Relaxed crystal structures

TiAl2 (P4/nmm), relaxed in r2SCAN:
{"group": "P4/nmm", "origin": 1, "cell": {"a": 3.896, "c": 12.433}, "sites": [["Ti", "2c", 0, 0.5, 0.0098], ["Ti", "2c", 0, 0.5, 0.3265], ["Al", "2c", 0, 0.5, 0.6668], ["Al", "4f", 0, 0, 0.1648], ["Al", "2b", 0, 0, 0.5]]}

NaAl2 (Fd-3m), relaxed in r2SCAN:
{"group": "Fd-3m", "origin": 2, "cell": {"a": 7.899}, "sites": [["Na", "8a", 0.125, 0.125, 0.125], ["Al", "16d", 0.5, 0.5, 0.5]]}

TiAl2 (Fd-3m), relaxed in r2SCAN:
{"group": "Fd-3m", "origin": 2, "cell": {"a": 7.245}, "sites": [["Ti", "8a", 0.125, 0.125, 0.125], ["Al", "16d", 0.5, 0.5, 0.5]]}

TiAl2 (P4/mmm), relaxed in r2SCAN:
{"group": "P4/mmm", "cell": {"a": 3.924, "c": 12.24}, "sites": [["Ti", "1a", 0, 0, 0], ["Ti", "1c", 0.5, 0.5, 0], ["Ti", "2g", 0, 0, 0.3417], ["Al", "2h", 0.5, 0.5, 0.3313], ["Al", "4i", 0, 0.5, 0.1672], ["Al", "2e", 0, 0.5, 0.5]]}

MgAl2 (I41/amd), relaxed in r2SCAN:
{"group": "I4_1/amd", "origin": 1, "cell": {"a": 4.142, "c": 24.953}, "sites": [["Mg", "8e", 0, 0, 0.0818], ["Al", "8e", 0, 0, 0.2495], ["Al", "8e", 0, 0, 0.4181]]}
